Relaxed structures from a DFT study of Nb on Mo's site in free-standing monolayer MoS2 (2H) under 2% biaxial tension

They can include metastable forms and reference structures, such as a clean host or a free molecule. Learned potentials proposed many of the starting structures, and made any amorphous part.

A slab (Mo35NbS72, charge -2, net moment 1 μB), relaxed in r2SCAN+rVV10:
108
Lattice="19.4144 0 0 -9.7072 16.8134 0 0 0 19" pbc="T T F"
S 0.001 1.91 7.948
S -8.052 15.857 7.947
S 8.054 15.858 7.948
S 3.237 1.868 7.969
S 6.471 1.866 7.968
S 9.708 1.866 7.967
S 12.945 1.866 7.967
S 16.179 1.868 7.969
S -1.619 4.684 7.965
S 1.62 4.684 7.965
S 4.852 4.67 7.968
S 8.09 4.67 7.967
S 11.325 4.671 7.967
S 14.563 4.67 7.968
S -3.236 7.478 7.965
S 0 7.477 7.966
S 3.236 7.477 7.965
S 6.47 7.473 7.968
S 9.707 7.472 7.967
S 12.944 7.473 7.967
S -4.849 10.272 7.965
S -1.615 10.276 7.965
S 1.616 10.276 7.965
S 4.849 10.272 7.965
S 8.089 10.276 7.968
S 11.326 10.276 7.968
S -6.461 13.068 7.965
S -3.232 13.074 7.966
S 0 13.074 7.965
S 3.233 13.074 7.965
S 6.462 13.069 7.965
S 9.708 13.077 7.969
S -4.84 15.874 7.965
S -1.613 15.876 7.965
S 1.614 15.877 7.964
S 4.842 15.874 7.964
Nb 0.001 0 9.5
Mo -1.625 2.822 9.5
Mo 1.627 2.821 9.5
Mo 4.853 2.801 9.5
Mo 8.09 2.802 9.5
Mo 11.326 2.801 9.499
Mo 14.563 2.801 9.499
Mo -3.235 5.613 9.499
Mo 0 5.613 9.5
Mo 3.235 5.613 9.5
Mo 6.471 5.604 9.5
Mo 9.707 5.604 9.5
Mo 12.944 5.604 9.5
Mo -4.851 8.408 9.5
Mo -1.617 8.41 9.5
Mo 1.618 8.41 9.5
Mo 4.851 8.408 9.5
Mo 8.089 8.407 9.5
Mo 11.325 8.407 9.5
Mo -6.463 11.205 9.5
Mo -3.232 11.207 9.499
Mo 0 11.208 9.499
Mo 3.233 11.207 9.499
Mo 6.463 11.205 9.5
Mo 9.707 11.21 9.5
Mo -8.076 13.993 9.5
Mo -4.846 14.006 9.5
Mo -1.614 14.009 9.499
Mo 1.615 14.009 9.499
Mo 4.846 14.007 9.499
Mo 8.078 13.994 9.5
Mo -6.449 16.811 9.5
Mo -3.227 16.808 9.5
Mo 0.001 16.811 9.499
Mo 3.229 16.808 9.499
Mo 6.451 16.811 9.5
S 3.237 1.868 11.031
S 6.472 1.866 11.032
S 9.708 1.866 11.031
S 12.944 1.866 11.031
S 16.179 1.868 11.03
S -1.62 4.684 11.035
S 1.62 4.683 11.035
S 4.852 4.67 11.032
S 8.09 4.67 11.032
S 11.325 4.67 11.032
S 14.563 4.67 11.031
S -3.236 7.478 11.034
S 0 7.477 11.034
S 3.236 7.478 11.035
S 6.47 7.473 11.032
S 9.707 7.472 11.033
S 12.945 7.473 11.032
S -4.848 10.271 11.034
S -1.615 10.276 11.034
S 1.616 10.276 11.034
S 4.849 10.272 11.034
S 8.088 10.276 11.032
S 11.326 10.276 11.032
S -6.46 13.068 11.035
S -3.231 13.074 11.033
S 0.001 13.074 11.033
S 3.232 13.075 11.033
S 6.461 13.069 11.034
S 9.708 13.077 11.032
S -4.84 15.874 11.035
S -1.612 15.876 11.034
S 1.614 15.876 11.033
S 4.841 15.874 11.034
S 0.001 1.91 11.052
S -8.052 15.858 11.053
S 8.054 15.858 11.052

A slab (Mo35NbS72, charge +1), relaxed in rev-vdW-DF2:
108
Lattice="19.4005 0 0 -9.7003 16.8013 0 0 0 19" pbc="T T F"
S 0 1.92 7.951
S 3.237 1.869 7.964
S 6.472 1.867 7.957
S 9.7 1.867 7.954
S 12.929 1.867 7.956
S 16.164 1.869 7.963
S -1.623 4.694 7.958
S 1.623 4.694 7.958
S 4.853 4.671 7.957
S 8.085 4.668 7.954
S 11.316 4.668 7.954
S 14.548 4.671 7.956
S -3.234 7.477 7.953
S 0 7.482 7.953
S 3.234 7.477 7.953
S 6.467 7.467 7.954
S 9.7 7.466 7.954
S 12.934 7.467 7.954
S -4.842 10.262 7.953
S -1.614 10.269 7.952
S 1.614 10.269 7.952
S 4.842 10.262 7.953
S 8.081 10.263 7.956
S 11.319 10.263 7.956
S -6.447 13.049 7.958
S 6.447 13.049 7.958
S -3.221 13.06 7.952
S 0 13.064 7.952
S 3.221 13.06 7.952
S 9.7 13.064 7.963
S -8.037 15.841 7.951
S 8.038 15.842 7.95
S -4.824 15.86 7.958
S -1.608 15.864 7.953
S 1.608 15.864 7.953
S 4.824 15.86 7.958
Nb 0 0 9.5
Mo -1.623 2.832 9.5
Mo 1.624 2.831 9.5
Mo 4.852 2.801 9.5
Mo 8.086 2.801 9.5
Mo 11.315 2.801 9.5
Mo 14.549 2.801 9.5
Mo -3.239 5.616 9.5
Mo 0 5.621 9.5
Mo 3.239 5.616 9.5
Mo 6.469 5.602 9.5
Mo 9.7 5.601 9.5
Mo 12.932 5.602 9.5
Mo -4.848 8.402 9.5
Mo -1.616 8.408 9.5
Mo 1.616 8.409 9.5
Mo 4.848 8.402 9.5
Mo 8.083 8.398 9.5
Mo 11.317 8.398 9.5
Mo -6.456 11.188 9.5
Mo -3.227 11.197 9.5
Mo 0 11.201 9.5
Mo 3.226 11.197 9.5
Mo 6.456 11.188 9.5
Mo 9.7 11.199 9.5
Mo -8.06 13.979 9.5
Mo -4.832 13.991 9.5
Mo -1.61 13.997 9.5
Mo 1.61 13.997 9.5
Mo 4.832 13.991 9.5
Mo 8.06 13.98 9.5
Mo -6.436 16.792 9.5
Mo -3.217 16.798 9.5
Mo 0 16.799 9.5
Mo 3.217 16.799 9.5
Mo 6.436 16.792 9.499
S 0 1.92 11.05
S 3.237 1.869 11.037
S 6.472 1.867 11.044
S 9.7 1.867 11.046
S 12.929 1.867 11.043
S 16.164 1.868 11.036
S -1.623 4.694 11.042
S 1.623 4.694 11.042
S 4.853 4.671 11.044
S 8.085 4.668 11.046
S 11.316 4.668 11.046
S 14.548 4.671 11.044
S -3.234 7.477 11.047
S 0 7.482 11.048
S 3.234 7.477 11.047
S 6.467 7.467 11.046
S 9.7 7.466 11.046
S 12.933 7.467 11.046
S -4.842 10.262 11.047
S -1.614 10.269 11.048
S 1.614 10.269 11.048
S 4.842 10.262 11.047
S 8.081 10.263 11.043
S 11.319 10.263 11.044
S -6.447 13.049 11.042
S 6.447 13.049 11.041
S -3.221 13.06 11.048
S 0 13.064 11.048
S 3.221 13.061 11.047
S 9.7 13.064 11.037
S -8.037 15.841 11.05
S 8.037 15.842 11.049
S -4.824 15.86 11.042
S -1.608 15.864 11.047
S 1.608 15.864 11.047
S 4.824 15.86 11.041

A slab (Mo35NbS72, net moment 1 μB), relaxed in rev-vdW-DF2:
108
Lattice="19.4005 0 0 -9.7003 16.8013 0 0 0 19" pbc="T T F"
S -0.001 1.919 7.945
S -8.038 15.841 7.946
S 8.037 15.841 7.947
S 3.236 1.868 7.959
S 6.472 1.866 7.955
S 9.701 1.866 7.955
S 12.929 1.866 7.957
S 16.163 1.868 7.962
S -1.623 4.692 7.955
S 1.622 4.692 7.954
S 4.852 4.671 7.954
S 8.085 4.667 7.954
S 11.316 4.667 7.955
S 14.548 4.67 7.956
S -3.234 7.476 7.953
S 0 7.481 7.952
S 3.234 7.477 7.952
S 6.467 7.468 7.954
S 9.7 7.466 7.955
S 12.934 7.467 7.955
S -4.843 10.263 7.953
S -1.614 10.27 7.953
S 1.614 10.27 7.953
S 4.842 10.263 7.953
S 8.081 10.264 7.956
S 11.319 10.264 7.956
S -6.448 13.05 7.956
S -3.222 13.061 7.953
S 0 13.065 7.954
S 3.222 13.062 7.954
S 6.447 13.051 7.957
S 9.7 13.064 7.962
S -4.826 15.86 7.955
S -1.608 15.864 7.953
S 1.609 15.864 7.955
S 4.825 15.86 7.958
Nb -0.001 0 9.499
Mo -1.625 2.83 9.5
Mo 1.624 2.83 9.498
Mo 4.852 2.801 9.499
Mo 8.085 2.801 9.501
Mo 11.315 2.801 9.503
Mo 14.548 2.801 9.502
Mo -3.238 5.615 9.501
Mo 0 5.62 9.5
Mo 3.238 5.615 9.499
Mo 6.468 5.602 9.5
Mo 9.7 5.6 9.502
Mo 12.932 5.602 9.502
Mo -4.848 8.402 9.502
Mo -1.616 8.408 9.501
Mo 1.616 8.408 9.501
Mo 4.848 8.402 9.501
Mo 8.083 8.399 9.501
Mo 11.317 8.399 9.502
Mo -6.456 11.19 9.502
Mo -3.227 11.198 9.502
Mo 0 11.201 9.503
Mo 3.227 11.198 9.503
Mo 6.456 11.19 9.502
Mo 9.7 11.199 9.501
Mo -8.062 13.98 9.5
Mo -4.834 13.992 9.501
Mo -1.611 13.997 9.503
Mo 1.611 13.997 9.504
Mo 4.833 13.991 9.503
Mo 8.062 13.98 9.501
Mo -6.438 16.793 9.499
Mo -3.219 16.798 9.501
Mo 0 16.799 9.503
Mo 3.218 16.798 9.503
Mo 6.437 16.793 9.502
S 3.236 1.869 11.038
S 6.47 1.867 11.046
S 9.7 1.867 11.049
S 12.93 1.867 11.048
S 16.165 1.869 11.04
S -1.621 4.692 11.045
S 1.622 4.691 11.044
S 4.851 4.67 11.045
S 8.084 4.668 11.048
S 11.316 4.668 11.049
S 14.549 4.671 11.047
S 0 7.479 11.05
S 3.234 7.475 11.049
S 6.467 7.467 11.048
S 9.7 7.466 11.049
S 12.934 7.467 11.049
S 8.081 10.264 11.047
S 11.319 10.264 11.047
S -6.449 13.051 11.046
S 6.449 13.051 11.047
S 9.7 13.065 11.04
S -4.827 15.861 11.045
S 4.826 15.86 11.048
S 0 1.92 11.053
S -3.234 7.476 11.05
S -4.843 10.263 11.051
S -1.614 10.269 11.051
S 1.614 10.268 11.051
S 4.843 10.262 11.051
S -3.223 13.062 11.051
S -0.001 13.064 11.052
S 3.222 13.061 11.052
S -8.038 15.842 11.053
S 8.039 15.842 11.055
S -1.61 15.864 11.051
S 1.608 15.864 11.052

A slab (Mo35NbS72, charge -1), relaxed in rev-vdW-DF2:
108
Lattice="19.4005 0 0 -9.7003 16.8013 0 0 0 19" pbc="T T F"
S 0.001 1.91 7.935
S -0.001 13.065 7.95
S 3.228 13.064 7.949
S 6.456 13.058 7.95
S -8.044 15.846 7.935
S 8.048 15.846 7.933
S 1.612 15.864 7.949
S 4.837 15.863 7.948
S 3.233 1.866 7.96
S 6.467 1.865 7.956
S 9.7 1.866 7.953
S 12.934 1.865 7.952
S 16.169 1.867 7.956
S -1.619 4.682 7.952
S 1.619 4.681 7.954
S 4.848 4.668 7.957
S 8.082 4.667 7.955
S 11.317 4.667 7.953
S 14.552 4.669 7.953
S -3.232 7.473 7.952
S 0 7.474 7.953
S 3.232 7.472 7.953
S 6.465 7.467 7.955
S 9.7 7.468 7.954
S 12.935 7.469 7.954
S -4.845 10.266 7.952
S -1.615 10.268 7.951
S 1.615 10.268 7.951
S 4.845 10.265 7.951
S 8.082 10.268 7.954
S 11.319 10.268 7.955
S -6.456 13.058 7.952
S -3.228 13.064 7.952
S 9.701 13.069 7.957
S -4.836 15.863 7.953
S -1.613 15.864 7.951
Nb 0.001 0 9.5
Mo -1.622 2.821 9.5
Mo 1.623 2.821 9.503
Mo 4.851 2.8 9.503
Mo 8.084 2.799 9.501
Mo 11.317 2.799 9.499
Mo 14.55 2.801 9.498
Mo -3.233 5.611 9.5
Mo 0 5.612 9.502
Mo 3.233 5.61 9.503
Mo 6.466 5.601 9.502
Mo 9.7 5.601 9.501
Mo 12.935 5.601 9.5
Mo -4.847 8.402 9.5
Mo -1.616 8.406 9.501
Mo 1.615 8.405 9.501
Mo 4.847 8.402 9.501
Mo 8.082 8.401 9.501
Mo 11.318 8.401 9.5
Mo -6.458 11.196 9.501
Mo -3.229 11.199 9.5
Mo 0 11.201 9.499
Mo 3.229 11.199 9.499
Mo 6.457 11.196 9.499
Mo 9.7 11.201 9.5
Mo -8.069 13.985 9.5
Mo -4.84 13.995 9.501
Mo -1.613 13.997 9.499
Mo 1.613 13.998 9.497
Mo 4.84 13.996 9.497
Mo 8.069 13.985 9.499
Mo -6.445 16.796 9.502
Mo -3.224 16.796 9.501
Mo 0 16.798 9.499
Mo 3.225 16.796 9.497
Mo 6.446 16.796 9.497
S 3.233 1.865 11.045
S 6.468 1.864 11.048
S 9.701 1.865 11.046
S 12.934 1.864 11.043
S 16.168 1.866 11.041
S -1.62 4.681 11.049
S 4.848 4.668 11.049
S 8.083 4.666 11.048
S 11.318 4.666 11.046
S 14.552 4.668 11.045
S -3.232 7.473 11.049
S 0 7.475 11.05
S 6.465 7.469 11.048
S 9.7 7.468 11.047
S 12.935 7.468 11.046
S -4.844 10.265 11.049
S -1.614 10.269 11.049
S 1.615 10.269 11.048
S 4.844 10.267 11.048
S 8.081 10.269 11.046
S 11.319 10.268 11.046
S -6.456 13.058 11.049
S -3.227 13.064 11.048
S 0.001 13.065 11.047
S 3.228 13.065 11.046
S 6.455 13.059 11.046
S 9.7 13.069 11.043
S -4.836 15.863 11.05
S -1.611 15.864 11.048
S 1.613 15.864 11.046
S 4.837 15.863 11.045
S -0.001 1.909 11.066
S 1.618 4.681 11.051
S 3.232 7.473 11.05
S -8.046 15.846 11.067
S 8.046 15.846 11.064
